Relaxed surfaces of U3Ir3Sb4 (I-43d)

Miller indices refer to the conventional cell with roughly a = 9.6 Å. A slab's termination, or an adsorbate's site, needn't be the most stable one. Unless it was free, the lattice is the bulk crystal's, which may come from another functional.

A (110) slab with O added as an adsorbate (12 Ir, 1 O, 16 Sb and 12 U atoms, net moment 4 μB), relaxed in RPBE with the first 21 atoms held:
41
Lattice="8.3972 0 0 -2.7938 7.9188 0 0 0 29.1311" pbc="T T F"
Sb 2.986 7.893 6.469
Sb 2.26 3.243 7.341
Ir 4.812 2.205 7.559
U 4.818 5.316 7.578
Ir 2.23 5.853 8.233
U -0.648 1.946 8.288
Sb -0.459 5.297 8.45
U 3.454 0.555 9.047
Ir -2.09 7.361 9.164
Sb 3.662 7.395 9.915
Sb 5.121 3.354 9.97
Ir -0.659 3.567 10.654
U 2.117 4.483 10.684
Sb 0.894 1.369 11.112
Ir 3.478 2.02 11.646
U -2.076 6.008 11.558
Sb 0.914 7.256 12.131
U 6.278 1.526 12.479
Ir 3.486 6.452 12.455
Sb 0.066 4.01 13.283
Sb 4.265 4.01 13.348
U 2.072 1.527 14.168
Ir -0.709 6.461 14.175
Sb 5.118 7.255 14.491
Ir -0.704 2.017 14.998
U 2.129 6.006 15.066
Sb 5.093 1.372 15.5
Ir 3.491 3.521 15.946
U 6.307 4.473 15.934
Sb 0.889 3.414 16.712
Sb -0.517 7.341 16.747
Ir 2.162 7.361 17.405
U 7.656 0.506 17.55
Sb 3.697 5.243 18.156
U 3.511 1.922 18.316
Ir -2.005 5.793 18.382
Ir 0.521 2.139 19.043
Sb 6.398 3.2 19.281
U 0.566 5.316 19.334
Sb -1.308 7.863 20.134
O 1.337 5.17 20.967

A (110) slab with OH added as an adsorbate (1 H, 12 Ir, 1 O, 16 Sb and 12 U atoms, net moment 5 μB), relaxed in RPBE with the first 21 atoms held:
42
Lattice="8.3972 0 0 -2.7938 7.9188 0 0 0 29.1311" pbc="T T F"
Sb 2.986 7.893 6.469
Sb 2.26 3.243 7.341
Ir 4.812 2.205 7.559
U 4.818 5.316 7.578
Ir 2.23 5.853 8.233
U -0.648 1.946 8.288
Sb -0.459 5.297 8.45
U 3.454 0.555 9.047
Ir -2.09 7.361 9.164
Sb 3.662 7.395 9.915
Sb 5.121 3.354 9.97
Ir -0.659 3.567 10.654
U 2.117 4.483 10.684
Sb 0.894 1.369 11.112
Ir 3.478 2.02 11.646
U -2.076 6.008 11.558
Sb 0.914 7.256 12.131
U 6.278 1.526 12.479
Ir 3.486 6.452 12.455
Sb 0.066 4.01 13.283
Sb 4.265 4.01 13.348
U 2.073 1.522 14.166
Ir -0.713 6.46 14.176
Sb 5.115 7.257 14.496
Ir -0.714 2.022 15.002
U 2.126 6 15.062
Sb 5.091 1.371 15.489
Ir 3.508 3.527 15.952
U 6.309 4.48 15.958
Sb 0.902 3.397 16.69
Sb -0.509 7.339 16.751
Ir 2.181 7.39 17.418
U 7.654 0.522 17.565
Sb 3.676 5.245 18.165
U 3.54 1.92 18.317
Ir 6.305 5.853 18.344
Ir 0.59 2.156 19.042
Sb 6.448 3.231 19.245
U 0.607 5.314 19.269
Sb -1.236 7.858 20.11
O 1.17 5.151 21.248
H 1.334 5.314 22.188

A (110) slab (12 Ir, 16 Sb and 12 U atoms, net moment 5.5 μB), relaxed in RPBE with the first 21 atoms held:
40
Lattice="8.3972 0 0 -2.7938 7.9188 0 0 0 29.1311" pbc="T T F"
Sb 2.986 7.893 6.469
Sb 2.26 3.243 7.341
Ir 4.812 2.205 7.559
U 4.818 5.316 7.578
Ir 2.23 5.853 8.233
U -0.648 1.946 8.288
Sb -0.459 5.297 8.45
U 3.454 0.555 9.047
Ir -2.09 7.361 9.164
Sb 3.662 7.395 9.915
Sb 5.121 3.354 9.97
Ir -0.659 3.567 10.654
U 2.117 4.483 10.684
Sb 0.894 1.369 11.112
Ir 3.478 2.02 11.646
U -2.076 6.008 11.558
Sb 0.914 7.256 12.131
U 6.278 1.526 12.479
Ir 3.486 6.452 12.455
Sb 0.066 4.01 13.283
Sb 4.265 4.01 13.348
U 2.078 1.528 14.153
Ir -0.714 6.453 14.174
Sb 5.112 7.258 14.5
Ir 7.675 2.023 14.988
U 2.126 6.007 15.069
Sb 5.09 1.369 15.513
U 6.313 4.484 15.947
Ir 3.538 3.566 15.976
Sb 0.92 3.362 16.663
Sb -0.531 7.395 16.715
Ir 2.122 7.366 17.46
U 7.645 0.557 17.587
Sb 3.731 5.288 18.19
U 3.556 1.944 18.34
Ir -1.987 5.861 18.377
Ir 0.614 2.201 19.065
U 0.608 5.326 19.061
Sb 6.461 3.245 19.288
Sb -1.205 7.892 20.156

A (100) slab (18 Ir, 24 Sb and 18 U atoms, net moment 13.9 μB), relaxed in r2SCAN with the first 24 atoms held:
60
Lattice="9.6446 0 0 0 9.7031 0 0 0 29.5653" pbc="T T F"
U 2.411 0 12.11
Ir 7.233 4.852 12.153
Sb 3.222 3.239 12.561
Sb 1.601 6.464 12.561
Ir 4.822 1.212 13.365
U 0 3.595 13.365
U 4.822 6.108 13.365
Ir 0 8.491 13.365
Sb 6.423 3.239 14.168
Sb 8.044 6.464 14.168
U 7.233 0 14.619
Ir 2.411 4.852 14.576
Sb 0.81 0.803 14.977
Sb 4.012 8.9 14.977
U 3.617 2.426 15.79
Ir 8.439 2.426 15.79
U 1.205 7.277 15.79
Ir 6.028 7.277 15.79
Sb 0.81 4.048 16.603
Sb 4.012 5.655 16.603
Ir 2.411 0 17.004
U 7.233 4.852 16.961
Sb 6.423 1.613 17.412
Sb 8.044 8.09 17.412
Sb 7.166 2.213 8.002
Sb 7.301 7.49 8.002
U 0.082 0.713 8.761
U 4.741 8.99 8.761
Sb 2.941 1.817 8.911
Sb 1.881 7.886 8.911
Ir 4.999 3.422 8.954
Ir 9.468 6.281 8.954
Ir 7.233 0 9.707
Sb 8.811 3.95 9.989
U 2.411 4.852 9.955
Sb 5.656 5.753 9.989
Ir 1.183 2.394 10.922
Ir 3.639 7.309 10.922
U 5.897 2.466 11.043
U 8.57 7.237 11.043
Sb 8.788 0.854 11.833
Sb 5.679 8.849 11.833
U 0.015 1.194 18.213
U 4.808 8.509 18.213
Ir 4.887 3.657 18.279
Ir 9.58 6.046 18.279
Sb 3.306 1.676 19.002
Sb 1.517 8.027 19.002
U 2.411 4.852 19.24
Ir 7.233 0 19.477
Sb 8.944 4.103 19.898
Sb 5.523 5.6 19.898
Ir 1.081 2.188 20.402
Ir 3.742 7.515 20.402
U 6.381 2.415 20.61
U 8.086 7.288 20.61
U 2.411 0 21.379
Sb 8.862 0.662 21.668
Ir 7.233 4.852 21.665
Sb 5.604 9.041 21.668

A (211) slab (18 Ir, 24 Sb and 18 U atoms, net moment 13.2 μB), relaxed in r2SCAN with the first 20 atoms held:
60
Lattice="8.386 0 0 -0.0675 13.6807 0 0 0 26.4929" pbc="T T F"
Sb 2.337 8.034 11.667
Sb 6.504 12.586 11.681
U 7.708 9.429 11.823
U 3.482 11.169 11.84
U 4.903 1.765 12.301
Ir 4.894 8.606 12.336
Ir 0.683 12.026 12.334
U 0.742 5.186 12.369
Ir 2.129 2.622 12.83
Ir 6.314 4.332 12.829
Sb 2.379 0.051 13.658
Sb 7.947 2.339 13.655
Sb 3.756 4.628 13.657
Sb 6.527 6.899 13.654
Ir 0.709 7.756 13.819
Ir 4.876 12.887 13.819
Sb 1.4 10.331 14.317
Sb 5.593 10.324 14.305
U 3.482 7.79 14.826
U 7.674 12.89 14.808
Sb 7.82 1.208 7.492
Sb 3.625 5.769 7.488
U 4.8 2.753 8.086
U 0.612 4.217 8.057
Ir 1.861 1.809 8.574
Ir 6.043 5.158 8.579
U 2.205 8.583 8.623
U 6.389 12.063 8.644
Ir 7.785 9.492 9.212
Ir 3.578 11.11 9.23
Sb 3.746 0.075 9.52
Sb 7.926 6.85 9.584
Sb 5.176 9.066 9.607
Sb 0.972 11.556 9.606
Ir 6.28 0.935 9.809
Ir 2.085 6.023 9.797
Sb 2.83 3.505 10.42
Sb 7.048 3.463 10.426
U 0.713 0.901 10.78
U 4.889 6.046 10.803
Sb 5.201 1.263 15.49
Sb 0.98 5.715 15.526
U 2.08 2.624 15.813
U 6.274 4.388 15.843
U 7.579 8.608 16.204
Ir 7.746 1.758 16.343
U 3.44 12.036 16.308
Ir 3.54 5.201 16.359
Ir 4.698 9.479 16.706
Ir 0.507 11.155 16.72
Ir 3.401 0.88 17.385
Ir 7.581 6.106 17.442
Sb 2.201 9.256 17.685
Sb 6.426 11.374 17.691
Sb 5.079 6.983 17.835
Sb 0.829 13.677 17.782
Sb 4.028 3.449 18.429
Sb 8.219 3.536 18.422
U 6.162 1.087 18.502
U 1.976 5.932 18.518

A (110) slab (12 Ir, 16 Sb and 12 U atoms, net moment 7.8 μB), relaxed in r2SCAN:
40
Lattice="8.386 0 0 -2.84 7.8905 0 0 0 29.1554" pbc="T T F"
Sb 5.086 3.433 7.788
Sb 0.932 1.25 8.606
Ir -0.89 3.218 8.831
U 1.942 4.345 8.825
Ir 3.364 2.08 9.411
U 6.2 5.935 9.556
Sb 0.923 7.267 9.76
U 6.289 1.486 10.366
Ir 3.368 6.383 10.506
Sb 4.265 3.913 11.18
Sb -0.003 3.956 11.232
U 2.091 1.516 11.91
Ir -0.659 6.49 11.897
Sb 5.167 7.242 12.352
U 2.126 5.971 12.822
Ir -0.659 1.964 12.883
Sb 5.138 1.327 13.469
Ir 3.47 3.416 13.725
U 6.31 4.422 13.736
Sb -0.474 7.238 14.535
Sb 0.946 3.292 14.62
U 7.73 0.477 15.418
Ir 2.05 7.361 15.43
Sb 3.719 5.273 15.686
U 3.546 2.026 16.333
Ir -2.079 5.91 16.272
Sb 6.588 3.297 16.803
U 0.671 5.461 17.245
Ir 0.761 2.545 17.258
Sb 1.416 0.011 17.924
Sb 2.845 7.859 17.975
Ir 4.788 2.438 18.649
U 4.869 5.431 18.789
Sb 2.343 3.321 19.396
U 7.619 1.99 19.6
Ir 1.944 6.026 19.743
U 3.362 0.4 20.33
Ir -2.31 7.163 20.324
Sb -0.487 5.195 20.549
Sb 3.666 7.379 21.367

A (321) slab (24 Ir, 32 Sb and 24 U atoms, net moment 16.2 μB), relaxed in r2SCAN with the first 35 atoms held:
80
Lattice="8.386 0 0 -2.9075 20.8856 0 0 0 25.4979" pbc="T T F"
Sb 5.043 19.922 10.868
Ir 4.835 14.387 10.984
U 3.448 16.992 11.018
U 4.936 0.376 11.285
U 6.255 5.65 11.331
Sb -0.02 8.238 11.299
Sb 4.173 8.242 11.312
Ir -0.737 10.846 11.308
Sb 5.085 11.706 11.31
Ir 0.634 16.066 11.307
U 0.709 2.082 11.632
Ir -0.786 20.356 11.633
Sb 3.732 3.503 11.743
Sb 2.267 13.953 11.741
Sb -1.924 16.2 12.177
Ir 6.296 2.829 12.279
U 2.062 10.661 12.28
Sb 0.847 18.43 12.604
U 2.063 6.194 12.894
Ir 3.415 19.241 12.928
Sb -0.503 12.469 13.46
Ir -0.711 6.935 13.576
U 6.288 9.539 13.61
Sb 2.82 0.785 13.891
Sb 7.013 0.79 13.904
Ir 2.103 3.393 13.9
Sb -0.461 4.254 13.902
Ir 3.474 8.613 13.899
U 4.868 13.809 13.877
U -2.198 19.083 13.923
Ir 2.054 12.903 14.225
U 0.642 15.515 14.224
Sb 5.107 6.5 14.333
Sb 3.664 16.936 14.335
Sb 0.916 8.748 14.769
U 7.585 0.094 8.075
Sb 4.973 6.484 8.055
Ir 0.787 13.327 8.094
Sb 2.143 19.055 8.36
Sb 5.435 15.602 8.568
Sb 1.061 15.907 8.602
Ir 4.94 0.893 8.71
U 3.552 3.499 8.672
U 1.998 7.867 8.891
Sb 0.729 10.813 8.869
U 3.15 13.238 8.948
Sb 2.323 0.334 8.964
Ir 4.637 18.117 8.96
Ir 0.74 2.434 9.066
Ir 7.348 6.913 9.242
U 6.085 9.383 9.201
Sb 6.528 2.87 9.513
U -0.852 18.084 9.741
Sb 0.853 5.007 9.841
Ir 3.258 10.354 9.845
Ir 3.395 5.822 10.246
U -0.674 13.633 10.378
U 4.874 3.253 14.847
Ir -2.119 16.195 14.921
Sb 3.718 10.958 15.305
U 1.919 19.575 15.442
Ir 6.384 11.696 15.578
U 0.692 2.067 16.118
Ir -0.946 20.247 16.103
Sb 2.251 4.921 16.247
U 0.682 11.431 16.35
Ir 1.926 16.71 16.282
Ir 6.107 1.199 16.415
U -0.652 6.453 16.473
Ir 4.962 5.199 16.608
U 3.417 7.896 16.72
Sb 2.694 14.13 16.664
Sb -0.535 17.599 16.683
Sb 5.951 14.079 16.779
Sb 4.901 20.075 17.054
Sb 3.63 1.147 17.233
Sb 6.396 9.553 17.196
U 4.676 16.888 17.239
Ir 0.513 8.616 17.3
Sb 6.657 3.529 17.672

A (321) slab (24 Ir, 32 Sb and 24 U atoms, net moment 16.6 μB), relaxed in r2SCAN with the first 37 atoms held:
80
Lattice="8.386 0 0 -2.9075 20.8856 0 0 0 26.8169" pbc="T T F"
U 4.936 0.376 11.285
U 6.255 5.65 11.331
Sb -0.02 8.238 11.299
Sb 4.173 8.242 11.312
Ir -0.737 10.846 11.308
Sb 5.085 11.706 11.31
Ir 0.634 16.066 11.307
U 0.709 2.082 11.632
Ir -0.786 20.356 11.633
Sb 3.732 3.503 11.743
Sb 2.267 13.953 11.741
Sb -1.924 16.2 12.177
Ir 6.296 2.829 12.279
U 2.062 10.661 12.28
Sb 0.847 18.43 12.604
U 2.063 6.194 12.894
Ir 3.415 19.241 12.928
Sb -0.503 12.469 13.46
Ir -0.711 6.935 13.576
U 6.288 9.539 13.61
Sb 2.82 0.785 13.891
Sb 7.013 0.79 13.904
Ir 2.103 3.393 13.9
Sb -0.461 4.254 13.902
Ir 3.474 8.613 13.899
U 4.868 13.809 13.877
U -2.198 19.083 13.923
Ir 2.054 12.903 14.225
U 0.642 15.515 14.224
Sb 5.107 6.5 14.333
Sb 3.664 16.936 14.335
Sb 0.916 8.748 14.769
U 4.902 3.208 14.872
Ir -2.157 16.262 14.871
Sb 3.687 10.978 15.196
Ir 6.255 11.788 15.52
U 1.995 19.627 15.486
Sb 4.953 6.535 8.087
U 4.757 20.873 8.178
Sb 2.204 18.897 8.293
Ir 4.987 0.722 8.721
U 3.557 3.506 8.66
Sb 5.645 15.675 8.796
U 1.961 7.952 8.905
Sb 2.346 0.364 8.996
Sb 0.768 11.027 8.959
Ir 4.669 18.12 9.01
Ir 0.735 2.448 9.078
Ir 7.345 6.93 9.229
U 6.141 9.439 9.203
Sb 6.499 2.804 9.48
Sb 0.855 5.039 9.816
U -0.663 18.068 9.757
Ir 3.201 10.285 9.896
Ir 3.387 5.831 10.266
U -0.675 13.634 10.408
Ir 4.895 14.369 11.044
U 3.431 16.944 11.045
Sb 5.064 19.857 10.986
Sb 2.298 5.129 15.905
U 0.628 2.131 16.132
Ir -0.981 20.268 16.062
U 0.651 11.447 16.349
Ir 1.908 16.712 16.268
U -0.711 6.373 16.448
Ir 6.139 1.258 16.459
Ir 4.895 5.22 16.711
U 3.569 7.986 16.731
Sb 2.682 14.143 16.672
Sb -0.545 17.621 16.65
Sb 5.913 14.112 16.792
Sb 6.504 9.571 17.097
Sb 4.916 20.117 17.068
U 4.667 16.92 17.231
Sb 3.612 1.061 17.361
Ir 0.584 8.479 17.369
Ir 0.66 4.425 17.883
Sb 6.52 3.491 18.043
U 3.275 3.937 18.659
Sb 1.602 6.74 19.06

A (210) slab (30 Ir, 40 Sb and 30 U atoms, net moment 21.3 μB), relaxed in r2SCAN:
100
Lattice="9.6446 0 0 0 21.6963 0 0 0 27.3911" pbc="T T F"
Sb 0.956 20.816 7.851
Sb 1.643 4.937 8.186
U 9.619 2.196 8.333
Sb 7.32 16.442 8.892
Sb 8.701 12.473 9.041
Sb 8.749 8.725 9.064
Ir 9.631 14.921 9.104
Ir 2.263 19.283 9.549
Ir 8.712 0.012 9.633
U 3.522 0.128 9.582
U 2.314 7.945 9.599
U 6.205 10.629 9.574
U 2.233 13.458 9.567
Ir 2.351 2.861 9.686
Sb 7.849 4.339 9.745
Ir 0.955 10.623 9.673
Sb 5.55 14.012 9.827
Ir 0.053 6.333 9.923
Sb 1.638 16.691 10.108
U 4.72 17.584 10.073
Sb 6.467 20.362 10.198
Sb 3.242 10.86 11.035
U 0.018 19.436 10.964
Sb 0.973 1.039 11.143
Ir 4.768 8.672 11.135
Ir 3.625 15.252 11.316
Ir 7.342 17.937 11.285
Ir 7.238 12.479 11.416
Sb 4.089 6.081 11.464
U 7.259 7.055 11.511
U 8.545 15.08 11.455
U 1.208 4.379 11.585
U 7.327 1.617 11.655
Sb 4.131 2.536 11.699
Ir 6.077 4.344 11.722
U 0.041 10.792 12.028
Sb 3.269 19.593 12.009
Ir 4.926 0.006 12.062
Sb 0.807 7.572 12.274
Sb 1.726 13.717 12.635
Sb 6.49 10.125 12.673
Sb 5.692 16.28 12.876
U 4.883 13.073 13.066
Ir 9.627 2.201 13.312
Sb 8.098 4.405 13.428
U 2.477 16.841 13.482
Sb 8.843 17.705 13.596
Ir 2.496 6.042 13.727
U 3.691 8.679 13.696
Ir 8.513 8.679 13.696
Ir 2.496 11.316 13.664
Ir 1.182 19.527 13.696
U 6.147 19.527 13.696
Sb 8.843 21.35 13.796
U 2.477 0.518 13.909
Sb 8.098 12.953 13.963
Ir 9.627 15.157 14.079
U 4.883 4.286 14.325
Sb 5.692 1.078 14.516
Sb 6.49 7.233 14.718
Sb 1.726 3.641 14.757
Sb 0.807 9.787 15.117
Ir 4.926 17.352 15.33
U 0.041 6.567 15.364
Sb 3.269 19.462 15.383
Ir 6.077 13.014 15.669
Sb 4.131 14.822 15.692
U 7.327 15.741 15.736
U 1.208 12.979 15.806
U 8.545 2.278 15.936
U 7.259 10.304 15.88
Sb 4.089 11.278 15.927
Ir 7.238 4.88 15.975
Ir 3.625 2.106 16.075
Ir 7.342 21.117 16.107
Sb 0.973 16.32 16.248
Ir 4.768 8.687 16.257
Sb 3.242 6.498 16.356
U 0.018 19.619 16.427
Sb 6.467 18.693 17.193
Sb 1.638 0.667 17.283
U 4.72 21.471 17.318
Ir 0.053 11.025 17.468
Sb 5.55 3.346 17.564
Sb 7.849 13.02 17.646
Ir 0.955 6.735 17.718
Ir 2.351 14.497 17.705
U 2.233 3.9 17.824
U 6.205 6.729 17.817
U 2.314 9.413 17.793
U 3.522 17.23 17.809
Ir 8.712 17.346 17.758
Ir 2.263 19.772 17.842
Ir 9.631 2.438 18.288
Sb 8.701 4.886 18.35
Sb 8.749 8.633 18.327
Sb 7.32 0.917 18.499
U 9.619 15.162 19.058
Sb 1.643 12.421 19.205
Sb 0.956 18.238 19.54

A (211) slab (18 Ir, 24 Sb and 18 U atoms, net moment 11.7 μB), relaxed in r2SCAN with the first 26 atoms held:
60
Lattice="8.386 0 0 -0.0675 13.6807 0 0 0 27.2906" pbc="T T F"
Sb 5.152 0.024 11.506
Sb 2.334 2.311 11.503
Sb 6.53 4.6 11.505
Sb 0.914 6.871 11.502
Ir 3.482 7.728 11.666
Ir 7.649 12.859 11.667
Sb -0.02 10.297 12.152
Sb 4.173 10.304 12.164
U 6.255 7.762 12.673
U 2.062 12.862 12.656
Sb 7.95 1.18 13.472
Sb 3.732 5.732 13.485
U 4.936 2.574 13.627
U 0.709 4.315 13.645
Ir 2.122 1.752 14.141
Ir 6.296 5.172 14.139
U 2.063 8.592 14.105
U 6.288 12.012 14.174
Ir 7.675 9.449 14.634
Ir 3.474 11.158 14.634
Sb 3.754 0.045 15.459
Sb 7.925 6.878 15.463
Sb 5.107 9.166 15.46
Sb 0.916 11.455 15.462
Ir 6.322 0.902 15.624
Ir 2.103 6.033 15.624
Sb 5.359 3.145 7.949
Sb 1.2 3.517 8.107
Ir 4.967 5.798 8.082
U 7.378 5.774 8.848
U 3.179 1.014 8.879
Sb 4.949 8.184 9.248
Sb 0.761 12.571 9.285
U 1.942 9.538 9.897
U 6.175 11.085 9.884
U 7.731 1.796 10.202
U 3.614 5.124 10.254
Ir 7.459 8.482 10.331
Ir 3.266 12.111 10.312
Ir 4.932 2.55 10.588
Ir 0.765 4.352 10.652
Sb 7.011 3.47 16.145
Sb 2.812 3.475 16.152
U 0.71 0.861 16.581
U 4.91 6.091 16.585
Sb 2.389 8.116 17.497
U 3.515 11.158 17.529
U 7.716 9.331 17.566
Sb 6.415 12.542 17.621
Ir 0.685 12.323 17.932
U 4.894 1.718 18
Ir 5.043 8.355 17.981
U 0.588 5.325 18.057
Ir 1.921 2.448 18.512
Ir 6.105 4.453 18.505
Sb 3.563 4.443 19.246
Sb 7.805 2.499 19.282
Ir 0.489 7.672 19.266
Sb 2.433 13.644 19.338
Sb 6.408 6.895 19.645

A (310) slab (24 Ir, 32 Sb and 24 U atoms, net moment 16.7 μB), relaxed in r2SCAN with the first 32 atoms held:
80
Lattice="9.6446 0 0 -4.8223 15.3418 0 0 0 27.4306" pbc="T T F"
U 0 11.849 11.915
U -2.411 8.041 11.969
Sb 0.81 2.05 12.062
Sb 4.012 7.166 12.054
Sb 1.601 14.825 12.06
U 1.205 5.37 12.312
Ir 6.028 5.37 12.312
Sb 4.012 3.574 12.57
Sb 0.81 8.69 12.562
Sb -3.222 11.257 12.564
U 7.233 2.698 12.656
U 4.822 14.233 12.709
Ir 4.822 1.152 13.463
Ir 2.411 12.658 13.462
Sb -1.601 14.317 13.584
Ir -1.205 9.973 13.846
U 3.617 9.973 13.846
Sb -1.601 5.628 14.108
Ir 0 3.451 14.229
Ir 2.411 7.287 14.231
U 2.411 1.905 15.037
U 4.822 5.713 14.983
Sb 8.834 1.03 15.122
Sb 6.423 8.688 15.128
Sb 0.81 11.255 15.131
Ir -3.617 14.575 15.38
U 1.205 14.575 15.38
Sb 5.633 2.554 15.63
Sb 1.601 5.12 15.633
Sb 4.012 12.779 15.638
U -2.411 11.904 15.724
U 0 8.096 15.778
Sb 4.143 2.838 8.038
U -1.636 6.686 7.961
Ir 3.383 7.029 8.076
Sb 7.024 1.662 8.415
Ir 4.748 0.266 8.48
Ir 6.699 4.292 8.54
Sb 5.497 8.536 8.554
Sb 1.34 5.535 8.74
Sb -0.925 13.15 8.723
U 0.262 2.573 9.016
Sb -0.797 9.567 9.133
U 2.28 14.047 9.213
U -3.503 11.533 9.339
Sb -4.069 14.759 9.319
Ir 1.062 11.464 9.6
U 4.682 5.476 9.683
U 2.34 8.693 9.772
Ir 2.605 3.452 10.226
Ir -0.155 7.229 10.398
Sb 8.049 4.984 10.629
U 3.601 0.674 10.712
Ir 8.419 0.752 10.799
Sb 3.29 11.659 11.019
Ir 4.982 9.504 11.092
Ir -2.424 13.376 11.098
Ir 7.302 6.594 16.572
Ir 4.858 10.358 16.612
Sb 3.229 8.235 16.727
U 8.392 3.916 16.923
Ir 3.621 3.877 16.978
Sb -1.534 14.807 17.06
Ir 7.324 1.124 17.339
Ir 0.067 12.694 17.258
U 2.381 11.278 17.885
U 4.884 14.874 18.003
Ir 0.982 8.457 18.115
Sb 5.535 5.423 18.291
U 6.285 8.627 18.345
Sb -0.819 10.482 18.424
Sb 1.878 2.311 18.492
U 2.217 5.736 18.531
U 5.267 2.395 18.895
Sb 5.468 11.703 18.876
Sb 1.292 14.504 18.885
Sb -0.93 6.727 18.961
Ir -0.083 4.237 19.165
Ir 3.805 0.545 19.393
Sb 8.486 1.847 19.723

A (411) slab (30 Ir, 40 Sb and 30 U atoms, net moment 21.3 μB), relaxed in r2SCAN with the first 35 atoms held:
100
Lattice="13.6809 0 0 -6.7578 14.5153 0 0 0 26.9498" pbc="T T F"
Ir 1.741 1.187 11.426
U 8.582 1.201 11.385
Ir 0.912 5.622 11.711
U -4.208 12.851 11.701
Sb 6.88 4.008 12.001
U 6.052 7.234 12.283
Ir 4.383 14.491 12.282
Sb 11.45 2.661 12.382
Sb 3.484 5.081 12.381
Sb 8.064 9.915 12.371
Ir -1.617 11.669 12.567
U 5.223 11.654 12.608
Ir 6.022 1.589 12.854
U -2.488 8.845 12.854
Sb -6.732 14.499 13.138
U 0.932 3.228 13.436
Ir 2.653 10.457 13.426
Sb 3.456 1.043 13.513
Sb -1.086 5.887 13.526
Sb 2.383 13.155 13.52
U 1.782 7.648 13.672
Ir 8.623 7.634 13.712
U 9.432 4.783 13.987
Ir 7.794 12.069 13.997
Sb 0.081 10.455 14.287
Ir 4.342 6.422 14.568
U -0.747 13.681 14.569
Sb 8.023 1.847 14.657
Sb 4.651 9.108 14.668
Sb -3.315 11.528 14.668
Ir -1.658 3.601 14.853
U 5.182 3.586 14.894
U 11.152 0.777 15.14
Ir -0.777 8.036 15.14
Sb 6.908 6.431 15.424
Sb 0.446 11.104 7.927
Sb 3.653 4.16 8.054
Ir 4.47 1.607 8.2
Ir 5.088 13.027 8.155
U -1.718 13.335 8.272
Sb 7.113 1.35 8.362
U 4.131 10.741 8.517
Sb 10.14 2.952 8.594
Ir -0.919 3.151 8.693
Sb 2.124 0.333 8.769
U 7.422 4.448 8.871
Sb 5.92 7.427 8.86
Ir -4.144 12.164 9.207
Ir 1.93 9.406 9.291
Ir 0.835 13.417 9.316
U 8.622 9.229 9.391
U 2.778 6.651 9.614
Sb 6.912 12.092 9.703
Sb 1.332 3.558 9.975
Sb -2.122 10.651 9.999
U 12.8 0.964 10.052
Sb 3.402 13.29 10.12
Ir 5.151 5.117 10.188
Ir -2.598 8.077 10.35
U -1.643 5.064 10.441
Ir 6.078 9.664 10.441
U 4.4 2.219 10.624
Sb 0.04 7.96 10.706
Ir 9.407 3.909 11.004
Sb 9.109 6.588 11.187
U 1.003 11.209 11.165
Sb 3.598 9.088 11.343
Sb -0.953 13.909 11.29
Sb 2.335 5.075 15.61
Ir 2.537 2.394 15.679
U 7.81 9.662 15.701
Sb 5.693 12.243 15.687
Sb -3.295 7.507 15.91
U -5.095 14.082 15.934
Ir 1.798 14.126 16.054
U 2.546 11.325 16.238
Ir 7.726 3.988 16.321
U -0.68 5.506 16.744
Ir -2.341 12.941 16.716
Sb 0.041 2.335 16.828
Sb 1.166 8.293 17.01
U -1.604 10.216 17.035
Sb 10.306 3.606 17.099
Sb 4.376 1.05 17.172
Ir 5.082 10.071 17.231
Ir 5.936 14.336 17.253
U 4.377 7.164 17.395
Ir 9.251 9.157 17.694
U 7.408 1.655 17.811
Sb 0.089 13.067 17.915
Ir 1.878 5.906 18.059
U 8.446 6.218 18.054
Sb 10.275 0.564 18.179
Ir 1.056 10.673 18.185
Sb -4.261 11.798 18.239
U 2.793 3.448 18.348
Sb 5.836 4.432 18.376
U 6.355 12.04 18.705
Sb 6.864 8.882 18.982
Sb 3.279 9.585 19.15
